Relaxed structures from a DFT study of these cases:
- trimethoxy(phenyl)silane adsorbed on bare TiN(100)
- the reaction SiPh(OMe)3 → SiPh(OMe)2* + OMe* (SiPh(OMe)3 = trimethoxy(phenyl)silane) on bare TiN(100)
- the reaction SiPh(OMe)3 → C9H13O3Si* + H* (by C-H scission, with the H going to the surface's N; SiPh(OMe)3 = trimethoxy(phenyl)silane) on bare TiN(100)

They can include metastable forms and reference structures, such as a clean host or a free molecule. Learned potentials proposed many of the starting structures, and made any amorphous part.

A slab (C9H14N52O3SiTi52), relaxed in r2SCAN+rVV10 with the first 52 atoms held:
131
Lattice="10.77 0 0 0 10.77 0 0 0 30" pbc="T T F"
N 0 0 6
Ti 2.071 0.414 6
N 4.142 0.828 6
Ti 6.214 1.243 6
N 8.285 1.657 6
Ti 10.356 2.071 6
N 1.657 2.485 6
Ti 3.728 2.9 6
N 5.799 3.314 6
Ti 7.87 3.728 6
N 9.942 4.142 6
Ti 1.243 4.557 6
N 3.314 4.971 6
Ti 5.385 5.385 6
N 7.456 5.799 6
Ti 9.527 6.214 6
N 0.828 6.628 6
Ti 2.9 7.042 6
N 4.971 7.456 6
Ti 7.042 7.87 6
N 9.113 8.285 6
Ti 0.414 8.699 6
N 2.485 9.113 6
Ti 4.557 9.527 6
N 6.628 9.942 6
Ti 8.699 10.356 6
Ti 0 0 8.112
N 2.071 0.414 8.112
Ti 4.142 0.828 8.112
N 6.214 1.243 8.112
Ti 8.285 1.657 8.112
N 10.356 2.071 8.112
Ti 1.657 2.485 8.112
N 3.728 2.9 8.112
Ti 5.799 3.314 8.112
N 7.87 3.728 8.112
Ti 9.942 4.142 8.112
N 1.243 4.557 8.112
Ti 3.314 4.971 8.112
N 5.385 5.385 8.112
Ti 7.456 5.799 8.112
N 9.527 6.214 8.112
Ti 0.828 6.628 8.112
N 2.9 7.042 8.112
Ti 4.971 7.456 8.112
N 7.042 7.87 8.112
Ti 9.113 8.285 8.112
N 0.414 8.699 8.112
Ti 2.485 9.113 8.112
N 4.557 9.527 8.112
Ti 6.628 9.942 8.112
N 8.699 10.356 8.112
N 0.002 -0.001 10.236
Ti 2.071 0.411 10.212
N 4.146 0.822 10.238
Ti 6.226 1.258 10.241
N 8.281 1.656 10.245
Ti 10.331 2.074 10.232
N 1.656 2.486 10.237
Ti 3.746 2.906 10.231
N 5.797 3.322 10.24
N 9.935 4.139 10.238
Ti 1.231 4.56 10.231
N 3.313 4.974 10.235
Ti 5.398 5.401 10.238
N 7.458 5.796 10.236
Ti 9.519 6.205 10.216
N 0.836 6.63 10.234
Ti 2.929 7.051 10.215
Ti 7.019 7.857 10.224
N 9.111 8.287 10.237
Ti 0.422 8.693 10.219
N 2.487 9.113 10.233
Ti 4.559 9.501 10.212
N 6.628 9.94 10.238
Ti 8.699 10.366 10.239
Ti 7.863 3.725 10.28
N 4.973 7.454 10.267
Ti 4.132 0.813 12.223
Ti 1.677 2.472 12.227
Ti 10.057 4.176 12.244
Ti 3.285 4.99 12.224
Ti 7.462 5.924 12.239
Ti 0.817 6.65 12.228
Ti 9.141 8.307 12.234
Ti 2.485 9.112 12.226
Ti 6.611 9.913 12.227
Ti 0.029 10.764 12.229
Ti 8.322 1.524 12.29
Ti 5.65 3.287 12.275
N 5.382 5.387 12.35
N 9.537 6.22 12.333
N 2.074 0.408 12.388
N 6.205 1.23 12.377
N 10.371 2.07 12.372
N 3.702 2.893 12.41
N 1.252 4.565 12.398
N 2.89 7.045 12.356
N 7.048 7.886 12.36
N 0.426 8.7 12.392
N 4.548 9.536 12.356
N 8.709 10.339 12.419
Ti 4.948 7.455 12.529
N 7.872 3.733 12.554
Si 7.674 3.547 14.229
O 4.91 7.482 14.428
O 8.278 2.025 14.544
O 6.047 3.437 14.531
H 4.983 5.165 14.995
H 6.901 6.344 15.028
C 8.549 4.911 15.11
H 2.957 7.746 15.057
H 3.979 9.202 15.1
C 7.971 6.193 15.17
H 6.72 0.87 15.284
H 10.405 3.81 15.263
C 9.938 4.791 15.301
C 3.984 8.108 15.251
C 5.215 4.187 15.427
C 8.767 7.318 15.392
H 8.301 8.298 15.427
H 8.371 0.233 15.515
C 7.753 1.131 15.528
C 10.729 5.92 15.519
H 4.3 3.613 15.574
C 10.144 7.183 15.553
H 1.03 5.812 15.654
H 10.764 8.061 15.702
H 4.209 7.919 16.309
H 5.722 4.319 16.386
H 7.796 1.588 16.519

A slab (C9H14N52O3SiTi52), relaxed in r2SCAN+rVV10 with the first 52 atoms held:
131
Lattice="10.77 0 0 0 10.77 0 0 0 30" pbc="T T F"
N 0 0 6
Ti 2.071 0.414 6
N 4.142 0.828 6
Ti 6.214 1.243 6
N 8.285 1.657 6
Ti 10.356 2.071 6
N 1.657 2.485 6
Ti 3.728 2.9 6
N 5.799 3.314 6
Ti 7.87 3.728 6
N 9.942 4.142 6
Ti 1.243 4.557 6
N 3.314 4.971 6
Ti 5.385 5.385 6
N 7.456 5.799 6
Ti 9.527 6.214 6
N 0.828 6.628 6
Ti 2.9 7.042 6
N 4.971 7.456 6
Ti 7.042 7.87 6
N 9.113 8.285 6
Ti 0.414 8.699 6
N 2.485 9.113 6
Ti 4.557 9.527 6
N 6.628 9.942 6
Ti 8.699 10.356 6
Ti 0 0 8.112
N 2.071 0.414 8.112
Ti 4.142 0.828 8.112
N 6.214 1.243 8.112
Ti 8.285 1.657 8.112
N 10.356 2.071 8.112
Ti 1.657 2.485 8.112
N 3.728 2.9 8.112
Ti 5.799 3.314 8.112
N 7.87 3.728 8.112
Ti 9.942 4.142 8.112
N 1.243 4.557 8.112
Ti 3.314 4.971 8.112
N 5.385 5.385 8.112
Ti 7.456 5.799 8.112
N 9.527 6.214 8.112
Ti 0.828 6.628 8.112
N 2.9 7.042 8.112
Ti 4.971 7.456 8.112
N 7.042 7.87 8.112
Ti 9.113 8.285 8.112
N 0.414 8.699 8.112
Ti 2.485 9.113 8.112
N 4.557 9.527 8.112
Ti 6.628 9.942 8.112
N 8.699 10.356 8.112
Ti 2.055 0.393 10.229
N 4.139 0.827 10.235
Ti 6.217 1.247 10.213
N 8.287 1.654 10.237
Ti 10.358 2.055 10.239
N 1.655 2.484 10.239
Ti 3.728 2.897 10.217
N 5.799 3.314 10.234
Ti 7.871 3.731 10.215
N 9.941 4.142 10.241
Ti 1.239 4.57 10.232
N 3.312 4.973 10.237
Ti 5.379 5.381 10.216
N 7.458 5.799 10.235
Ti 9.542 6.235 10.231
N 0.826 6.631 10.244
Ti 2.878 7.053 10.229
N 4.973 7.455 10.234
Ti 7.063 7.874 10.228
N 9.12 8.288 10.249
N 2.48 9.11 10.248
Ti 4.535 9.523 10.232
N 6.627 9.942 10.235
Ti 8.723 10.344 10.226
Ti 0.418 8.69 10.292
N 0.002 10.765 10.257
Ti 4.147 0.853 12.224
Ti 8.261 1.663 12.227
Ti 1.668 2.51 12.232
Ti 5.798 3.316 12.229
Ti 9.934 4.113 12.242
Ti 3.331 4.96 12.235
Ti 7.454 5.775 12.225
Ti 5.001 7.44 12.221
Ti 6.6 9.956 12.223
Ti 10.745 0.101 12.313
N 2.081 0.438 12.343
N 9.517 6.195 12.334
Ti 0.845 6.51 12.288
N 2.921 7.032 12.326
Ti 8.997 8.268 12.315
Ti 2.605 9.131 12.312
N 8.675 10.371 12.336
N 6.212 1.251 12.388
N 10.347 2.077 12.422
N 3.734 2.899 12.394
N 7.86 3.728 12.39
N 1.248 4.535 12.374
N 5.386 5.379 12.391
N 7.028 7.862 12.41
N 4.575 9.536 12.414
N 0.43 8.69 12.507
Si 0.421 8.694 14.257
O 9.42 8.403 14.358
O 2.171 9.098 14.372
O 0.024 10.362 14.575
H 2.9 7.002 14.897
H 1.631 0.854 14.957
C 0.742 6.92 14.968
C 2.046 6.386 15.123
H 8.333 9.996 15.111
H 9.439 6.353 15.161
C 10.46 6.016 15.266
H 7.631 8.368 15.34
H 3.961 8.742 15.322
C 8.559 8.948 15.335
C 0.669 0.557 15.385
H 0.02 1.435 15.428
C 2.283 5.079 15.535
C 3.033 9.305 15.467
H 3.306 4.731 15.641
H 3.296 10.364 15.555
C 10.69 4.706 15.668
C 1.221 4.226 15.805
H 9.844 4.06 15.884
H 1.404 3.21 16.133
H 9.017 8.89 16.328
H 0.825 0.182 16.401
H 2.569 8.972 16.401
